Relaxed structures from a DFT study of Mo(C6H6)2 adsorbed on Mo(110) precovered with 9.1 NH per nm²

They can include metastable forms and reference structures, such as a clean host or a free molecule. Learned potentials proposed many of the starting structures, and made any amorphous part.

A slab (C12H28Mo101N16), relaxed in rev-vdW-DF2 with the first 50 atoms held:
157
Lattice="13.6343 0 0 -4.5448 12.8545 0 0 0 27.5" pbc="T T F"
Mo 0 0 6
Mo 2.727 0 6
Mo 5.454 0 6
Mo 8.181 0 6
Mo 10.907 0 6
Mo -0.909 2.571 6
Mo 1.818 2.571 6
Mo 4.545 2.571 6
Mo 7.272 2.571 6
Mo 9.998 2.571 6
Mo -1.818 5.142 6
Mo 0.909 5.142 6
Mo 3.636 5.142 6
Mo 6.363 5.142 6
Mo 9.089 5.142 6
Mo -2.727 7.713 6
Mo 0 7.713 6
Mo 2.727 7.713 6
Mo 5.454 7.713 6
Mo 8.181 7.713 6
Mo -3.636 10.284 6
Mo -0.909 10.284 6
Mo 1.818 10.284 6
Mo 4.545 10.284 6
Mo 7.272 10.284 6
Mo 0.909 1.286 8.226
Mo 3.636 1.286 8.226
Mo 6.363 1.286 8.226
Mo 9.089 1.286 8.226
Mo 11.816 1.286 8.226
Mo 0 3.856 8.226
Mo 2.727 3.856 8.226
Mo 5.454 3.856 8.226
Mo 8.181 3.856 8.226
Mo 10.907 3.856 8.226
Mo -0.909 6.427 8.226
Mo 1.818 6.427 8.226
Mo 4.545 6.427 8.226
Mo 7.272 6.427 8.226
Mo 9.999 6.427 8.226
Mo -1.818 8.998 8.226
Mo 0.909 8.998 8.226
Mo 3.636 8.998 8.226
Mo 6.363 8.998 8.226
Mo 9.089 8.998 8.226
Mo -2.727 11.569 8.226
Mo 0 11.569 8.226
Mo 2.727 11.569 8.226
Mo 5.454 11.569 8.226
Mo 8.181 11.569 8.226
Mo 10.013 2.578 10.44
Mo 6.465 5.168 10.417
Mo 2.731 7.714 10.439
Mo 5.489 7.735 10.439
Mo 8.208 7.719 10.441
Mo 1.81 10.255 10.443
Mo 4.524 10.282 10.45
Mo 9.935 10.281 10.43
Mo 0.827 12.832 10.426
Mo 3.585 12.834 10.425
Mo -0.907 2.572 10.469
Mo 1.819 2.568 10.459
Mo 4.542 2.588 10.459
Mo 7.28 2.574 10.47
Mo -1.734 5.149 10.462
Mo 0.981 5.145 10.466
Mo 3.715 5.172 10.453
Mo 9.182 5.156 10.452
Mo -2.696 7.718 10.486
Mo 0.038 7.699 10.454
Mo -0.933 10.263 10.467
Mo 7.231 10.277 10.467
Mo -1.917 12.84 10.453
Mo 9 12.833 10.465
Mo 6.281 12.853 10.453
Mo 5.966 1.249 12.619
Mo 5.848 3.869 12.63
Mo 4.706 6.343 12.588
Mo -1.875 9.054 12.583
Mo 3.252 1.22 12.71
Mo 8.682 1.215 12.674
Mo 11.401 1.249 12.703
Mo 0.499 1.271 12.708
Mo 8.555 3.844 12.654
Mo 0.422 3.915 12.715
Mo 3.13 3.854 12.684
Mo 11.293 3.911 12.695
Mo 7.351 6.429 12.687
Mo 10.045 6.433 12.706
Mo 3.68 8.914 12.665
Mo 6.394 8.973 12.694
Mo 9.09 9.008 12.675
Mo -2.772 11.588 12.723
Mo -0.082 11.595 12.661
Mo 2.528 11.577 12.688
Mo 8.112 11.629 12.702
Mo 2.009 6.404 12.788
Mo -0.778 6.471 12.776
Mo 0.913 8.988 12.767
Mo 5.309 11.558 12.781
N 4.572 2.554 13.707
N 7.252 2.555 13.694
N 9.973 2.574 13.731
N 1.828 2.553 13.777
N 12.718 2.58 13.756
N 0.572 5.528 14.034
N 3.446 5.473 13.996
N 11.423 5.529 13.967
N 2.302 8.092 13.999
N -0.63 8.198 13.97
N 4.99 9.852 13.956
N 1.187 10.687 14
N -4.132 12.448 14.003
N 6.742 12.445 14.014
N -1.357 12.47 14.021
N 3.877 12.492 13.999
H 7.224 2.521 14.726
H 4.626 2.565 14.737
H 1.828 2.56 14.808
H 9.958 2.557 14.763
H 12.718 2.585 14.787
C 8.863 6.389 14.81
C 9.706 7.628 14.793
C 6.792 7.822 14.843
C 7.625 9.056 14.821
H 3.494 5.502 15.022
H 11.482 5.549 14.995
C 7.414 6.512 15.005
H 2.353 8.085 15.026
H -0.583 8.234 14.996
C 9.078 8.94 14.979
H 4.934 9.88 14.984
H 1.198 10.661 15.027
H -1.39 12.431 15.047
H -4.186 12.489 15.029
H 3.829 12.517 15.025
H 6.752 12.486 15.043
H 0.6 5.562 15.06
H 10.746 7.56 15.108
H 5.748 7.895 15.145
H 7.177 9.994 15.149
H 9.309 5.464 15.18
H 9.681 9.815 15.229
H 6.813 5.646 15.288
Mo 8.268 7.732 16.69
H 7.536 10.16 18.342
H 9.017 5.343 18.402
C 8.695 6.386 18.412
H 10.734 7.206 18.408
C 9.669 7.445 18.434
C 6.885 8.061 18.436
H 5.819 8.299 18.413
C 7.858 9.118 18.379
H 9.991 9.593 18.418
H 6.563 5.912 18.481
C 7.308 6.712 18.496
C 9.246 8.794 18.462

A slab (C12H28Mo101N16), relaxed in rev-vdW-DF2 with the first 50 atoms held:
157
Lattice="13.6343 0 0 -4.5448 12.8545 0 0 0 27.5" pbc="T T F"
Mo 0 0 6
Mo 2.727 0 6
Mo 5.454 0 6
Mo 8.181 0 6
Mo 10.907 0 6
Mo -0.909 2.571 6
Mo 1.818 2.571 6
Mo 4.545 2.571 6
Mo 7.272 2.571 6
Mo 9.998 2.571 6
Mo -1.818 5.142 6
Mo 0.909 5.142 6
Mo 3.636 5.142 6
Mo 6.363 5.142 6
Mo 9.089 5.142 6
Mo -2.727 7.713 6
Mo 0 7.713 6
Mo 2.727 7.713 6
Mo 5.454 7.713 6
Mo 8.181 7.713 6
Mo -3.636 10.284 6
Mo -0.909 10.284 6
Mo 1.818 10.284 6
Mo 4.545 10.284 6
Mo 7.272 10.284 6
Mo 0.909 1.286 8.226
Mo 3.636 1.286 8.226
Mo 6.363 1.286 8.226
Mo 9.089 1.286 8.226
Mo 11.816 1.286 8.226
Mo 0 3.856 8.226
Mo 2.727 3.856 8.226
Mo 5.454 3.856 8.226
Mo 8.181 3.856 8.226
Mo 10.907 3.856 8.226
Mo -0.909 6.427 8.226
Mo 1.818 6.427 8.226
Mo 4.545 6.427 8.226
Mo 7.272 6.427 8.226
Mo 9.999 6.427 8.226
Mo -1.818 8.998 8.226
Mo 0.909 8.998 8.226
Mo 3.636 8.998 8.226
Mo 6.363 8.998 8.226
Mo 9.089 8.998 8.226
Mo -2.727 11.569 8.226
Mo 0 11.569 8.226
Mo 2.727 11.569 8.226
Mo 5.454 11.569 8.226
Mo 8.181 11.569 8.226
Mo 1.739 2.557 10.444
Mo 4.493 2.563 10.428
Mo 8.264 7.721 10.449
Mo -3.614 10.281 10.41
Mo 4.599 10.29 10.425
Mo 7.326 10.286 10.448
Mo -1.839 12.84 10.409
Mo 6.32 12.849 10.437
Mo 8.135 0 10.452
Mo 9.912 2.541 10.464
Mo 7.186 2.558 10.466
Mo 12.635 2.551 10.469
Mo -1.807 5.138 10.459
Mo 0.896 5.146 10.456
Mo 3.633 5.13 10.47
Mo 6.372 5.149 10.458
Mo 9.093 5.147 10.477
Mo -2.647 7.72 10.456
Mo 0.083 7.734 10.463
Mo 2.816 7.749 10.46
Mo 5.544 7.734 10.463
Mo -0.902 10.285 10.455
Mo 1.847 10.306 10.461
Mo 0.861 12.843 10.475
Mo 9.077 12.839 10.481
Mo 2.337 3.87 12.646
Mo -1.758 9.021 12.628
Mo 2.827 11.546 12.593
Mo 0.044 11.601 12.648
Mo 5.467 11.56 12.551
Mo 8.106 11.567 12.594
Mo 0.88 1.292 12.675
Mo 3.485 1.324 12.682
Mo 9.043 1.285 12.734
Mo 11.793 1.268 12.747
Mo -0.358 3.797 12.709
Mo 5.057 3.803 12.693
Mo 7.763 3.797 12.713
Mo 10.511 3.8 12.694
Mo 10.392 6.422 12.67
Mo -0.551 6.479 12.707
Mo 2.212 6.489 12.688
Mo 4.958 6.454 12.694
Mo 7.696 6.463 12.704
Mo 0.94 8.991 12.717
Mo 3.691 9.001 12.734
Mo 6.438 8.976 12.729
Mo 9.217 8.999 12.714
Mo -2.7 11.542 12.693
Mo 6.242 1.281 12.794
N 6.36 5.142 13.746
N 9.1 5.115 13.741
N 11.814 5.12 13.745
N 0.912 5.169 13.736
N 3.625 5.16 13.724
N 9.459 10.699 13.92
N 1.497 12.348 13.939
N 2.23 0.296 13.989
N 7.683 2.146 14.026
N -0.414 2.16 14.018
N 4.794 2.204 14.027
N 10.433 2.169 13.992
N -0.497 8.142 13.992
N 2.296 8.118 13.987
N 5.055 8.104 13.994
N 7.848 8.111 14.004
H 3.599 5.144 14.755
H 6.35 5.138 14.775
H 9.122 5.129 14.771
H 11.788 5.12 14.777
H 0.939 5.161 14.768
H 9.428 10.719 14.946
H 2.231 0.27 15.015
H -0.461 2.138 15.044
H 10.378 2.21 15.017
H 2.32 8.066 15.013
H 5.118 8.072 15.018
H 7.842 8.143 15.03
H -0.483 8.195 15.016
H 1.495 12.299 14.964
H 7.692 2.15 15.053
H 4.735 2.203 15.053
H 8.399 3.724 17.041
H 6.069 2.776 17.078
C 6.218 3.859 17.096
C 7.536 4.395 17.075
C 5.095 4.732 17.149
C 7.732 5.805 17.107
H 8.745 6.219 17.101
H 4.083 4.318 17.177
C 5.291 6.142 17.183
C 6.609 6.678 17.163
H 4.428 6.813 17.236
H 6.759 7.761 17.204
Mo 6.463 5.22 18.898
H 6.045 2.704 20.617
H 8.418 3.53 20.564
C 7.593 4.243 20.621
C 7.861 5.639 20.65
H 8.892 5.998 20.615
C 6.251 3.776 20.651
H 4.145 4.346 20.72
C 5.176 4.705 20.709
C 5.444 6.101 20.738
C 6.787 6.568 20.709
H 6.992 7.64 20.718
H 4.618 6.815 20.771

A slab (H16Mo100N16), relaxed in rev-vdW-DF2 with the first 50 atoms held:
132
Lattice="13.6343 0 0 -4.5448 12.8545 0 0 0 27.5" pbc="T T F"
Mo 0 0 6
Mo 2.727 0 6
Mo 5.454 0 6
Mo 8.181 0 6
Mo 10.907 0 6
Mo -0.909 2.571 6
Mo 1.818 2.571 6
Mo 4.545 2.571 6
Mo 7.272 2.571 6
Mo 9.998 2.571 6
Mo -1.818 5.142 6
Mo 0.909 5.142 6
Mo 3.636 5.142 6
Mo 6.363 5.142 6
Mo 9.089 5.142 6
Mo -2.727 7.713 6
Mo 0 7.713 6
Mo 2.727 7.713 6
Mo 5.454 7.713 6
Mo 8.181 7.713 6
Mo -3.636 10.284 6
Mo -0.909 10.284 6
Mo 1.818 10.284 6
Mo 4.545 10.284 6
Mo 7.272 10.284 6
Mo 0.909 1.286 8.226
Mo 3.636 1.286 8.226
Mo 6.363 1.286 8.226
Mo 9.089 1.286 8.226
Mo 11.816 1.286 8.226
Mo 0 3.856 8.226
Mo 2.727 3.856 8.226
Mo 5.454 3.856 8.226
Mo 8.181 3.856 8.226
Mo 10.907 3.856 8.226
Mo -0.909 6.427 8.226
Mo 1.818 6.427 8.226
Mo 4.545 6.427 8.226
Mo 7.272 6.427 8.226
Mo 9.999 6.427 8.226
Mo -1.818 8.998 8.226
Mo 0.909 8.998 8.226
Mo 3.636 8.998 8.226
Mo 6.363 8.998 8.226
Mo 9.089 8.998 8.226
Mo -2.727 11.569 8.226
Mo 0 11.569 8.226
Mo 2.727 11.569 8.226
Mo 5.454 11.569 8.226
Mo 8.181 11.569 8.226
Mo 1.801 2.583 10.44
Mo 12.722 2.565 10.357
Mo 0.913 5.147 10.357
Mo 2.743 7.729 10.375
Mo 5.461 7.727 10.429
Mo 8.178 7.715 10.449
Mo 4.543 10.285 10.393
Mo 7.261 10.272 10.429
Mo 6.352 12.834 10.375
Mo 2.712 0.005 10.489
Mo 4.535 2.583 10.489
Mo 7.313 2.55 10.505
Mo 10.009 2.564 10.469
Mo -1.807 5.134 10.453
Mo 9.143 5.119 10.496
Mo 3.631 5.164 10.459
Mo 6.362 5.155 10.471
Mo -2.687 7.67 10.496
Mo 0.01 7.705 10.469
Mo -0.876 10.251 10.504
Mo 1.83 10.277 10.485
Mo 9.986 10.28 10.471
Mo 0.943 12.831 10.471
Mo 3.646 12.846 10.485
Mo 9.067 12.851 10.459
Mo 11.849 1.285 12.536
Mo -0.012 3.865 12.527
Mo 1.829 6.397 12.536
Mo 3.613 1.302 12.63
Mo 5.431 3.88 12.641
Mo 7.241 6.435 12.563
Mo 9.939 6.47 12.624
Mo 3.793 8.914 12.588
Mo 6.443 8.942 12.646
Mo 9.073 9.024 12.563
Mo 5.586 11.449 12.588
Mo -2.757 11.582 12.641
Mo 8.125 3.799 12.724
Mo 4.491 6.372 12.738
Mo -1.782 9.069 12.724
Mo 8.214 11.638 12.738
Mo 6.374 1.232 12.779
Mo 9.214 1.153 12.782
Mo 0.885 1.371 12.799
Mo 10.938 3.811 12.79
Mo 2.638 3.851 12.799
Mo -0.856 6.414 12.79
Mo 1.075 8.925 12.782
Mo 2.864 11.472 12.791
Mo 0.054 11.576 12.779
N 10.872 0.044 13.886
N -0.872 2.566 13.884
N 0.927 5.108 13.884
N 11.214 5.568 13.949
N 2.673 7.731 13.886
N 4.382 10.399 13.92
N 7.739 0.298 14.004
N 4.85 0.427 13.986
N 2.382 2.172 14.04
N 9.474 2.902 13.981
N 6.654 2.958 13.958
N 4.157 4.745 14.001
N -0.487 8.097 13.981
N 1.39 10.601 14.004
N -1.48 10.737 13.958
N -3.997 12.495 14.001
H 10.917 0.047 14.913
H -0.876 2.581 14.912
H 0.912 5.107 14.912
H 2.686 7.689 14.913
H 4.46 10.344 14.941
H 7.772 0.259 15.031
H 4.848 0.428 15.013
H 6.701 2.948 14.984
H 9.457 2.854 15.007
H 4.181 4.729 15.028
H 11.172 5.598 14.975
H -0.447 8.129 15.007
H 1.437 10.583 15.031
H -1.455 10.695 14.984
H -3.974 12.478 15.027
H 2.449 2.125 15.064
